Relaxed structures from a DFT study of an O vacancy near the interface of amorphous HfO2 on amorphous InGaZnO4

They can include metastable forms and reference structures, such as a clean host or a free molecule. Learned potentials proposed many of the starting structures, and made any amorphous part.

A periodic cell (Ga20Hf40In20O159Zn20, charge +1, net moment 1 μB), relaxed in r2SCAN:
259
Lattice="11 0 0 0 11 0 0 0 26.3517" pbc="T T T"
O 7.852 1.047 0.059
O 6.04 8.398 0.106
In 1.705 9.322 0.236
O 4.362 5.718 0.428
O 5.159 0.084 0.451
Ga 0.867 4.336 0.712
O 3.427 8.281 0.656
In 9.512 2.174 0.897
O 10.364 5.596 0.88
Zn 5.22 2.018 0.993
O 0.2 7.965 1.115
O 7.619 9.783 1.531
Zn 6.979 7.537 1.612
O 7.178 5.455 1.692
In 4.823 9.582 1.827
O 0.73 10.305 1.85
In 1.873 1.051 1.917
In 9.686 9.564 1.875
O 0.732 2.846 1.978
O 1.839 5.369 1.977
Zn 7.26 0.602 2.084
O 3.649 2.164 2.198
Ga 8.991 5.524 2.249
In 3.632 6.611 2.202
O 8.786 7.471 2.322
O 6.604 2.431 2.361
Ga 0.651 6.775 2.471
O 9.24 0.869 2.657
O 9.209 3.672 2.653
O 5.347 7.763 2.785
O 3.189 10.462 2.843
Zn 2.95 3.79 2.898
Zn 6.175 4.224 2.863
O 1.985 7.837 3.121
O 5.842 10.869 3.413
O 4.509 4.901 3.464
O 10.461 5.938 3.642
Ga 1.602 9.623 3.587
Zn 4.229 0.958 3.726
In 0.094 3.847 3.796
Zn 8.124 2.468 3.863
O 10.334 9.303 3.94
O 1.212 0.637 4.101
O 7.675 5.98 4.542
In 9.124 7.609 4.54
In 10.182 0.392 4.612
O 1.991 4.006 4.583
In 5.786 7.176 4.747
Ga 6.825 10.385 4.866
O 3.666 6.823 4.969
O 7.283 8.654 4.987
O 6.779 3.25 5.089
O 10.184 2.657 5.216
O 8.167 0.676 5.256
O 3.745 1.75 5.409
O 2.043 9.44 5.446
In 3.651 4.803 5.557
Ga 7.271 4.809 5.911
In 2.012 0.651 6.094
Zn 5.427 2.163 6.122
Ga 2.993 8.024 6.139
O 5.643 5.609 6.32
O 5.978 0.096 6.363
O 9.913 7.53 6.499
O 10.956 10.771 6.521
O 4.749 8.497 6.716
Zn 0.378 8.823 6.774
Ga 10.625 3.085 6.958
Ga 7.735 0.984 7.11
O 8.33 4.895 7.429
O 1.822 7.457 7.428
O 0.067 4.796 7.45
Ga 4.866 10.156 7.501
O 0.99 1.952 7.624
O 3.284 4.461 7.58
Ga 9.74 6.116 7.62
Zn 5.576 6.996 7.699
O 3.128 10.748 7.703
O 6.462 2.232 7.778
O 9.193 2.189 7.803
Zn 1.755 5.614 8.074
O 8.467 10.627 8.124
In 10.406 0.435 8.477
O 7.214 7.32 8.668
O 0.553 9.554 8.861
In 7.811 3.455 8.979
O 5.732 10.42 9.085
Zn 2.019 2.336 9.176
Ga 4.238 4.526 9.242
O 4.525 6.441 9.211
Ga 2.342 10.013 9.228
In 7.571 9.221 9.304
O 10.185 6.676 9.38
Zn 5.519 1.417 9.51
O 3.922 2.682 9.609
O 3.62 8.906 9.923
O 6.125 4.486 9.968
O 2.412 5.415 10.076
Ga 10.863 8.326 10.081
O 2.147 0.502 10.26
O 7.194 1.947 10.398
O 10.105 0.935 10.483
In 6.353 6.589 10.495
Ga 3.16 7.149 10.464
O 8.973 3.953 10.729
O 9.269 9.068 10.688
O 1.192 2.849 10.898
Ga 9.609 5.68 10.857
O 1.385 7.888 11.046
Ga 4.894 9.829 11.037
O 6.478 8.783 11.121
O 5.041 0.637 11.35
In 8.336 0.585 11.44
Zn 0.689 0.555 11.539
In 3.389 1.832 11.624
Ga 1.74 4.446 11.609
O 8.15 6.452 11.659
Zn 7.008 3.347 11.805
O 4.574 6.761 11.804
O 0.05 5.276 11.915
O 3.514 3.967 12.102
In 10.165 3.148 12.449
In 8.568 8.436 12.645
O 0.408 9.956 12.624
O 4.107 9.304 12.667
Ga 4.522 5.254 12.812
Ga 1.049 8.283 12.916
O 8.225 2.115 12.98
O 6.181 4.468 13.152
O 8.127 10.487 13.165
O 0.211 1.512 13.281
O 10.388 7.482 13.371
Zn 5.463 8.183 13.35
O 1.26 3.898 13.55
O 2.001 6.751 13.506
Zn 7.705 5.76 13.67
O 9.401 4.602 13.926
O 7.132 7.607 13.887
Hf 0.249 5.666 14.105
Zn 10.542 10.749 14.094
Zn 3.433 10.002 14.266
Hf 1.863 2.034 14.484
O 4.342 5.779 14.605
Hf 7.716 0.996 14.725
O 1.814 8.872 14.876
O 3.413 0.707 15.002
O 6.059 2.375 15.182
Hf 2.949 7.149 15.323
O 4.536 8.542 15.321
Hf 5.437 4.277 15.43
O 9.257 0.005 15.515
O 0.882 0.27 15.606
O 8.87 2.441 15.742
O 3.451 3.141 15.729
O 7.191 5.234 15.657
O 1.678 5.588 15.848
O 6.164 10.882 15.755
O 0.733 2.752 15.885
O 10.2 6.026 15.863
Hf 9 4.424 16.133
Hf 4.777 1.408 16.408
Hf 10.394 1.355 16.73
Hf 5.888 9.05 16.77
Hf 1.108 9.606 16.79
O 7.503 7.968 16.939
O 2.279 7.776 17.192
O 10.673 8.166 17.189
Hf 1.965 3.465 17.381
O 5.395 4.343 17.392
Hf 0.525 6.327 17.437
O 10.814 4.217 17.532
O 5.017 7.393 17.777
O 10.534 10.593 17.867
O 5.938 1.494 18.043
O 8.245 4.646 17.971
O 2.479 10.311 18.025
O 3.527 2.286 18.149
Hf 6.683 6.092 18.144
Hf 8.967 8.698 18.206
O 1.081 1.923 18.373
O 9.333 1.926 18.361
O 2.067 5.173 18.544
O 5.138 9.893 18.476
O 7.919 10.361 18.572
Hf 3.51 8.479 18.953
Hf 5.235 3.218 19.178
O 8.052 7.16 19.246
Hf 9.816 3.768 19.279
O 10.542 6.06 19.291
Hf 2.562 0.829 19.556
Hf 6.302 0.239 19.748
Hf 9.623 0.385 19.668
O 5.794 5.316 19.723
O 1.609 7.806 19.681
O 9.931 8.912 20.002
O 6.837 2.512 20.195
O 4.538 1.268 20.296
Hf 1.349 5.782 20.383
O 0.524 0.154 20.511
O 8.624 4.743 20.535
O 2.962 9.937 20.488
O 4.226 7.59 20.602
O 0.444 4.001 20.653
O 9.704 2.18 20.785
O 4.13 3.818 20.771
O 8.065 0.172 20.942
Hf 9.22 6.652 20.93
Hf 0.75 9.133 21.044
O 2.263 1.967 21.271
O 5.959 9.896 21.417
Hf 4.646 5.717 21.585
O 0.13 6.992 21.74
Hf 7.526 3.541 21.772
Hf 0.399 2.224 21.855
O 7.9 7.814 21.879
O 2.523 5.937 21.979
Hf 4.152 9.209 22.208
Hf 4.093 2.317 22.294
O 6.484 5.196 22.284
Hf 7.869 9.768 22.408
O 10.06 9.564 22.548
O 2.063 8.689 22.56
O 4.003 0.203 22.793
O 6.118 2.411 22.868
O 8.921 5.602 22.858
O 5.059 7.379 23.05
O 4.117 4.276 23.197
O 8.666 2.882 23.305
O 0.6 0.8 23.425
O 0.381 3.389 23.495
Hf 1.51 6.97 23.46
Hf 7.222 6.712 23.558
O 8.486 0.082 24.018
O 7.208 8.747 24.115
O 3.219 2.09 24.245
Hf 9.67 4.402 24.364
Hf 10.375 10.415 24.372
O 3.936 9.253 24.472
O 6.092 0.295 24.552
Hf 7.246 2.005 24.608
O 0.069 6.018 24.585
O 2.934 6.343 24.692
Hf 4.094 0.225 24.838
O 5.858 5.832 24.872
O 0.599 8.619 24.87
Hf 1.183 2.051 24.988
Hf 3.991 4.355 25.169
O 8.463 6.335 25.259
Hf 4.562 7.429 25.316
O 5.54 3.042 25.705
O 8.22 3.602 25.655
Hf 7.25 10.021 25.787
O 10.766 0.802 25.899
O 10.736 3.337 25.915
Hf 10.136 7.267 25.869
O 9.281 9.235 25.897
O 2.252 3.677 25.993
O 2.36 0.384 26.097
Zn 6.873 4.887 26.235

A periodic cell (Ga20Hf40In20O159Zn20), relaxed in r2SCAN:
259
Lattice="11 0 0 0 11 0 0 0 26.3517" pbc="T T T"
O 7.874 1.053 0.051
O 6.053 8.403 0.099
In 1.712 9.327 0.25
O 4.375 5.722 0.427
O 5.172 0.098 0.463
Ga 0.859 4.352 0.718
O 3.437 8.284 0.664
In 9.525 2.172 0.902
O 10.358 5.603 0.89
Zn 5.217 2.038 0.996
O 0.203 7.975 1.125
O 7.62 9.797 1.53
Zn 6.981 7.517 1.595
O 7.178 5.442 1.7
In 4.838 9.59 1.826
In 1.871 1.062 1.924
In 9.689 9.58 1.874
O 0.732 10.317 1.856
O 0.74 2.864 1.991
O 1.842 5.397 1.966
Zn 7.253 0.611 2.068
O 3.65 2.172 2.204
In 3.639 6.628 2.199
O 6.623 2.446 2.328
Ga 8.989 5.533 2.264
O 8.787 7.484 2.311
Ga 0.655 6.79 2.484
O 9.245 0.877 2.659
O 9.217 3.679 2.679
O 5.364 7.775 2.778
O 3.194 10.466 2.83
Zn 2.943 3.804 2.882
Zn 6.187 4.225 2.927
O 1.982 7.859 3.136
O 4.495 4.928 3.45
O 5.838 10.889 3.418
O 10.463 5.954 3.65
Ga 1.614 9.647 3.606
Zn 4.208 0.952 3.734
Zn 8.112 2.452 3.843
In 0.093 3.858 3.82
O 10.332 9.327 3.942
O 1.225 0.64 4.118
O 7.683 6.022 4.514
In 9.13 7.639 4.532
In 10.19 0.414 4.624
O 1.997 4.045 4.566
In 5.803 7.231 4.753
Ga 6.819 10.421 4.877
O 6.734 3.323 4.987
O 3.689 6.903 4.959
O 7.296 8.695 4.996
O 8.155 0.725 5.243
O 10.25 2.638 5.251
O 3.725 1.74 5.412
In 3.645 4.88 5.522
O 2.081 9.487 5.462
Ga 7.27 4.84 5.872
Zn 5.392 2.208 6.102
In 2.008 0.664 6.151
Ga 3.01 8.066 6.168
O 5.658 5.658 6.298
O 5.969 0.111 6.38
O 9.918 7.558 6.488
O 10.953 10.772 6.53
O 4.754 8.522 6.776
Zn 0.39 8.843 6.798
Ga 10.672 3.063 7.006
Ga 7.722 1.015 7.109
O 0.078 4.802 7.417
O 8.34 4.921 7.372
O 1.805 7.496 7.422
O 3.289 4.625 7.525
Ga 4.87 10.189 7.547
Ga 9.761 6.124 7.582
O 1.005 1.927 7.732
O 6.476 2.314 7.673
Zn 5.548 6.983 7.73
O 9.194 2.192 7.795
O 3.133 10.774 7.78
Zn 1.728 5.654 8.084
O 8.445 10.618 8.082
In 10.38 0.438 8.483
O 7.203 7.282 8.679
In 7.777 3.502 8.908
O 0.597 9.61 8.91
O 5.739 10.46 9.133
Ga 4.181 4.539 9.222
O 4.518 6.459 9.273
O 10.271 6.7 9.323
In 7.581 9.191 9.265
Ga 2.373 10.063 9.336
Zn 2.04 2.244 9.39
O 3.902 2.72 9.425
Zn 5.374 1.487 9.561
O 6.097 4.485 9.99
O 3.64 8.918 10.003
O 2.4 5.393 10.078
Ga 10.909 8.347 10.093
O 7.137 1.977 10.259
O 2.219 0.499 10.459
O 10.005 0.887 10.475
In 6.34 6.565 10.535
Ga 3.152 7.14 10.529
O 9.004 4.001 10.556
O 9.271 9.01 10.629
Ga 9.662 5.702 10.775
O 0.906 2.848 10.901
Ga 4.959 9.848 11.047
O 1.408 7.898 11.087
O 6.495 8.742 11.103
In 8.182 0.612 11.361
O 5.121 0.665 11.412
Zn 0.602 0.597 11.551
Ga 1.712 4.348 11.563
O 8.19 6.416 11.611
Zn 6.778 3.32 11.697
O 0.051 5.28 11.897
O 4.535 6.715 11.897
O 3.457 3.825 12.069
In 3.416 1.415 12.295
In 10.012 3.154 12.255
In 8.556 8.403 12.568
O 0.341 9.944 12.592
O 4.215 9.41 12.736
Ga 4.407 5.138 12.833
O 7.96 2.127 12.882
Ga 1.068 8.305 12.978
O 6.153 4.481 13.115
O 8.096 10.463 13.051
O 10.835 1.504 13.232
Zn 5.468 8.099 13.35
O 10.386 7.484 13.372
O 2.013 6.675 13.478
O 1.176 3.875 13.584
Zn 7.785 5.71 13.624
O 7.173 7.538 13.825
O 9.422 4.519 13.903
Zn 10.248 10.67 13.935
Hf 0.208 5.684 14.078
Zn 3.532 9.995 14.365
Hf 1.393 2.123 14.486
Hf 7.454 0.959 14.612
O 4.26 5.492 14.679
O 1.848 8.805 14.782
O 5.683 2.241 15.043
O 4.645 8.269 15.247
Hf 2.971 7.048 15.29
Hf 5.679 4.223 15.357
O 8.993 10.863 15.403
O 0.701 0.3 15.525
O 7.364 5.163 15.603
O 8.466 2.33 15.722
O 6.088 10.814 15.7
O 2.907 2.59 15.795
O 0.131 2.788 15.899
O 1.652 5.566 15.85
O 10.201 5.987 15.869
Hf 9.177 4.256 16.144
O 3.356 10.747 16.073
Hf 4.556 1.272 16.512
Hf 10.031 1.137 16.581
Hf 5.833 9.015 16.745
Hf 1.272 9.693 16.72
O 7.507 8.029 16.91
O 2.373 7.808 17.147
O 10.776 8.226 17.123
O 5.397 4.253 17.3
Hf 1.787 3.358 17.45
Hf 0.572 6.373 17.432
O 10.872 4.305 17.632
O 5.064 7.372 17.833
O 10.476 10.574 17.819
O 8.299 4.612 17.921
O 5.862 1.454 18.027
Hf 6.739 6.087 18.133
Hf 9.024 8.736 18.136
O 3.48 2.284 18.236
O 9.332 1.955 18.299
O 2.25 10.234 18.332
O 5.112 9.883 18.498
O 1.038 1.951 18.586
O 2.1 5.128 18.553
O 7.951 10.387 18.555
Hf 3.529 8.477 18.994
Hf 5.219 3.206 19.142
O 8.098 7.17 19.191
Hf 9.811 3.766 19.287
O 10.573 6.111 19.302
Hf 9.654 0.401 19.646
Hf 6.301 0.228 19.741
Hf 2.549 0.829 19.657
O 5.825 5.28 19.673
O 1.653 7.762 19.693
O 9.964 8.922 19.969
O 6.838 2.494 20.158
O 4.548 1.256 20.347
Hf 1.371 5.757 20.371
O 8.614 4.766 20.516
O 0.51 0.158 20.587
O 4.259 7.573 20.629
O 2.993 9.913 20.597
O 0.411 4.018 20.7
O 9.683 2.19 20.76
O 4.16 3.816 20.777
O 8.092 0.16 20.919
Hf 9.246 6.673 20.906
Hf 0.782 9.113 21.035
O 2.258 1.986 21.355
O 5.974 9.906 21.43
Hf 4.66 5.708 21.583
Hf 7.528 3.529 21.737
O 0.147 7.008 21.744
Hf 0.373 2.232 21.87
O 7.901 7.816 21.852
O 2.536 5.922 21.981
Hf 4.172 9.217 22.244
Hf 4.112 2.322 22.31
O 6.503 5.196 22.267
Hf 7.894 9.767 22.393
O 2.069 8.678 22.593
O 10.066 9.548 22.56
O 4.02 0.216 22.827
O 8.944 5.621 22.847
O 6.144 2.413 22.864
O 5.077 7.375 23.074
O 4.138 4.279 23.203
O 8.693 2.889 23.268
O 0.599 0.809 23.444
O 0.39 3.394 23.513
Hf 1.518 6.956 23.453
Hf 7.238 6.714 23.551
O 8.502 0.1 24.008
O 7.239 8.753 24.107
O 3.241 2.109 24.278
Hf 9.673 4.42 24.352
Hf 10.388 10.412 24.372
O 3.955 9.261 24.495
O 6.106 0.304 24.562
Hf 7.285 1.998 24.587
O 0.083 6.018 24.603
O 2.946 6.337 24.693
Hf 4.108 0.236 24.862
O 5.883 5.831 24.876
O 0.604 8.625 24.887
Hf 1.187 2.06 25.001
Hf 3.989 4.352 25.172
O 8.48 6.344 25.247
Hf 4.577 7.42 25.314
O 8.22 3.61 25.62
O 5.551 3.06 25.715
Hf 7.264 10.024 25.783
O 10.777 0.805 25.912
O 10.731 3.344 25.925
Hf 10.143 7.272 25.875
O 9.288 9.247 25.902
O 2.248 3.689 26.006
O 2.368 0.39 26.11
Zn 6.843 4.844 26.255

A periodic cell (Ga20Hf40In20O159Zn20, charge +1, net moment 1 μB), relaxed in r2SCAN:
259
Lattice="11 0 0 0 11 0 0 0 26.3517" pbc="T T T"
O 7.872 1.044 0.059
O 6.053 8.397 0.102
In 1.718 9.317 0.241
O 4.38 5.708 0.431
O 5.174 0.087 0.465
Ga 0.873 4.337 0.717
O 3.437 8.271 0.663
In 9.53 2.164 0.895
O 10.376 5.596 0.884
Zn 5.227 2.024 0.995
O 0.207 7.964 1.122
O 7.626 9.781 1.533
Zn 6.979 7.509 1.596
O 7.182 5.436 1.684
In 4.836 9.574 1.825
In 1.881 1.048 1.914
In 9.693 9.562 1.865
O 0.739 10.302 1.853
O 0.745 2.845 1.985
O 1.844 5.369 1.987
Zn 7.261 0.599 2.074
O 3.655 2.164 2.202
Ga 8.996 5.517 2.237
In 3.637 6.607 2.195
O 8.784 7.462 2.313
O 6.61 2.428 2.361
Ga 0.655 6.775 2.479
O 9.219 3.668 2.648
O 9.244 0.869 2.655
O 5.355 7.753 2.782
O 3.197 10.454 2.838
Zn 2.954 3.786 2.906
Zn 6.179 4.222 2.878
O 1.989 7.834 3.135
O 5.844 10.864 3.412
O 4.51 4.904 3.474
O 10.46 5.936 3.644
Ga 1.612 9.623 3.585
Zn 4.231 0.948 3.719
Zn 8.129 2.46 3.847
In 0.1 3.849 3.794
O 10.327 9.302 3.934
O 1.216 0.629 4.101
O 7.664 5.987 4.533
In 9.116 7.611 4.522
In 10.18 0.39 4.598
O 1.994 4.009 4.593
In 5.787 7.177 4.747
Ga 6.824 10.382 4.865
O 3.675 6.838 4.982
O 7.278 8.652 5.001
O 6.775 3.263 5.059
O 8.159 0.679 5.247
O 10.195 2.646 5.207
O 3.736 1.739 5.4
O 2.057 9.449 5.451
In 3.646 4.818 5.562
Ga 7.264 4.814 5.897
In 2.01 0.646 6.095
Zn 5.418 2.176 6.082
Ga 2.998 8.034 6.151
O 5.639 5.609 6.332
O 5.97 0.093 6.363
O 9.913 7.534 6.478
O 10.95 10.758 6.506
O 4.742 8.498 6.761
Zn 0.381 8.818 6.763
Ga 10.622 3.073 6.95
Ga 7.711 0.991 7.096
O 0.067 4.786 7.436
O 8.329 4.912 7.407
O 1.814 7.462 7.426
Ga 4.862 10.168 7.514
O 0.981 1.941 7.631
O 3.278 4.493 7.59
Ga 9.755 6.116 7.588
O 6.434 2.258 7.736
Zn 5.553 6.978 7.725
O 3.127 10.767 7.728
O 9.171 2.185 7.77
Zn 1.739 5.627 8.075
O 8.431 10.619 8.103
In 10.38 0.416 8.438
O 7.19 7.296 8.697
In 7.787 3.473 8.93
O 0.569 9.564 8.86
O 5.714 10.448 9.11
Zn 2.006 2.305 9.19
Ga 4.192 4.54 9.268
O 4.511 6.453 9.268
O 10.238 6.696 9.336
In 7.552 9.208 9.289
Ga 2.348 10.023 9.255
Zn 5.452 1.449 9.483
O 3.888 2.701 9.635
O 6.09 4.479 10.008
O 3.62 8.926 9.985
O 2.388 5.426 10.091
Ga 10.888 8.341 10.084
O 2.137 0.495 10.304
O 7.152 1.966 10.307
O 10.065 0.943 10.417
In 6.329 6.587 10.539
Ga 3.146 7.163 10.518
O 9.018 3.974 10.594
O 9.268 9.047 10.642
Ga 9.619 5.701 10.777
O 1.236 2.812 10.944
O 1.388 7.903 11.084
O 6.46 8.786 11.121
Ga 4.903 9.887 11.055
In 8.286 0.635 11.364
O 5.017 0.709 11.37
Zn 0.612 0.58 11.521
Ga 1.686 4.462 11.6
O 8.169 6.436 11.624
In 3.313 1.833 11.691
Zn 6.781 3.327 11.722
O -0.001 5.263 11.911
O 4.545 6.764 11.888
O 3.435 3.964 12.158
In 9.94 3.212 12.403
In 8.564 8.431 12.579
O 0.359 9.969 12.599
O 4.17 9.421 12.729
O 7.99 2.154 12.9
Ga 4.454 5.235 12.886
Ga 1.08 8.322 12.974
O 6.171 4.513 13.133
O 8.113 10.496 13.052
O 10.867 1.526 13.185
Zn 5.481 8.169 13.337
O 10.391 7.509 13.379
O 2.013 6.676 13.47
O 1.125 3.899 13.598
Zn 7.759 5.767 13.677
O 7.172 7.596 13.843
O 9.39 4.587 13.96
Zn 10.277 10.698 13.954
Hf 0.202 5.729 14.125
Zn 3.561 10.003 14.369
Hf 1.398 2.148 14.505
Hf 7.46 0.972 14.63
O 4.284 5.543 14.719
O 1.841 8.813 14.78
O 5.705 2.26 15.052
O 4.644 8.313 15.246
Hf 2.973 7.083 15.301
Hf 5.677 4.238 15.389
O 9.002 10.886 15.412
O 0.698 0.323 15.5
O 8.482 2.358 15.725
O 7.346 5.205 15.656
O 6.092 10.825 15.7
O 2.928 2.634 15.765
O 1.644 5.601 15.849
O 0.152 2.805 15.887
O 10.194 6.018 15.906
O 3.326 10.822 16.016
Hf 9.167 4.287 16.183
Hf 4.574 1.292 16.513
Hf 10.039 1.158 16.596
Hf 1.272 9.713 16.718
Hf 5.859 9.016 16.752
O 7.527 8.024 16.912
O 2.384 7.829 17.148
O 10.793 8.241 17.133
O 5.379 4.242 17.315
Hf 1.805 3.375 17.455
Hf 0.586 6.393 17.461
O 10.876 4.306 17.633
O 5.077 7.375 17.822
O 10.496 10.589 17.808
O 8.295 4.609 17.95
O 5.875 1.457 18.029
Hf 6.75 6.094 18.144
Hf 9.034 8.736 18.142
O 3.487 2.286 18.223
O 9.334 1.955 18.308
O 2.277 10.25 18.308
O 5.119 9.888 18.485
O 7.958 10.386 18.546
O 1.045 1.96 18.568
O 2.108 5.137 18.554
Hf 3.538 8.482 18.994
Hf 5.226 3.203 19.156
O 8.108 7.172 19.201
Hf 9.83 3.758 19.304
O 10.576 6.109 19.309
Hf 6.313 0.23 19.743
Hf 9.666 0.39 19.653
Hf 2.558 0.83 19.654
O 5.833 5.278 19.677
O 1.652 7.762 19.678
O 9.975 8.955 19.963
O 6.844 2.486 20.166
O 4.553 1.257 20.339
Hf 1.38 5.76 20.384
O 8.628 4.753 20.529
O 0.531 0.159 20.579
O 4.263 7.571 20.623
O 3 9.912 20.585
O 0.427 4.016 20.702
O 9.703 2.178 20.763
O 4.162 3.816 20.781
O 8.1 0.157 20.918
Hf 9.25 6.66 20.922
Hf 0.791 9.115 21.035
O 2.269 1.985 21.351
O 5.98 9.904 21.424
Hf 4.667 5.708 21.587
Hf 7.528 3.525 21.745
O 0.155 7.008 21.742
Hf 0.387 2.223 21.876
O 7.909 7.814 21.855
O 2.545 5.925 21.987
Hf 4.178 9.214 22.242
Hf 4.118 2.32 22.315
O 6.509 5.194 22.27
Hf 7.898 9.764 22.395
O 2.078 8.678 22.587
O 10.072 9.55 22.555
O 4.027 0.21 22.824
O 6.149 2.406 22.87
O 8.952 5.623 22.853
O 5.082 7.373 23.071
O 4.144 4.276 23.204
O 8.698 2.886 23.267
O 0.61 0.801 23.443
O 0.4 3.388 23.514
Hf 1.526 6.959 23.46
Hf 7.244 6.712 23.555
O 8.507 0.099 24.009
O 7.245 8.748 24.109
O 3.25 2.103 24.279
Hf 9.685 4.409 24.352
Hf 10.392 10.408 24.371
O 3.957 9.254 24.494
O 6.112 0.294 24.564
Hf 7.293 1.986 24.588
O 0.088 6.012 24.596
O 2.949 6.332 24.699
Hf 4.114 0.228 24.862
O 5.885 5.828 24.875
O 0.609 8.617 24.88
Hf 1.196 2.052 25.002
Hf 3.999 4.343 25.174
O 8.482 6.334 25.255
Hf 4.579 7.415 25.313
O 8.235 3.594 25.625
O 5.562 3.052 25.719
Hf 7.266 10.015 25.787
O 10.782 0.798 25.911
O 10.743 3.337 25.922
Hf 10.149 7.264 25.869
O 9.294 9.239 25.901
O 2.259 3.678 26.007
O 2.373 0.381 26.109
Zn 6.86 4.838 26.236
